Relaxed surfaces of InHf3N2 (P63/mmc)

Miller indices refer to the conventional cell with roughly a = 3.2 Å, c = 20.2 Å. A slab's termination, or an adsorbate's site, needn't be the most stable one. Unless it was free, the lattice is the bulk crystal's, which may come from another functional.

A (0001) slab with N added as an adsorbate (Hf18In6N13), relaxed in r2SCAN with the first 27 atoms held:
37
Lattice="0 5.5437 0 -4.801 2.7718 0 0 0 32.8002" pbc="T T F"
In 0 0 6.204
In -1.6 2.772 6.204
In -3.201 5.544 6.204
Hf -1.6 0.924 8.68
Hf -3.201 3.696 8.68
Hf 0 3.696 8.68
N -3.201 1.848 10.033
N 0 1.848 10.033
N -1.6 4.62 10.033
Hf 0 0 11.314
Hf -1.6 2.772 11.314
Hf -3.201 5.544 11.314
N -1.6 0.924 12.595
N -3.201 3.696 12.595
N 0 3.696 12.595
Hf -3.201 1.848 13.922
Hf 0 1.848 13.922
Hf -1.6 4.62 13.922
In 0 0 16.379
In -1.6 2.772 16.379
In -3.201 5.544 16.379
Hf -3.201 1.848 18.836
Hf 0 1.848 18.836
Hf -1.6 4.62 18.836
N -1.6 0.924 20.162
N -3.201 3.696 20.162
N 0 3.696 20.162
Hf 0 0 21.401
Hf -1.6 2.772 21.417
Hf -3.201 5.544 21.417
N 0 1.816 22.743
N -3.228 1.864 22.744
N -1.573 4.636 22.743
Hf -1.539 0.889 24.103
Hf -3.263 3.66 24.104
Hf -0.001 3.768 24.104
N -0.001 0 25.105
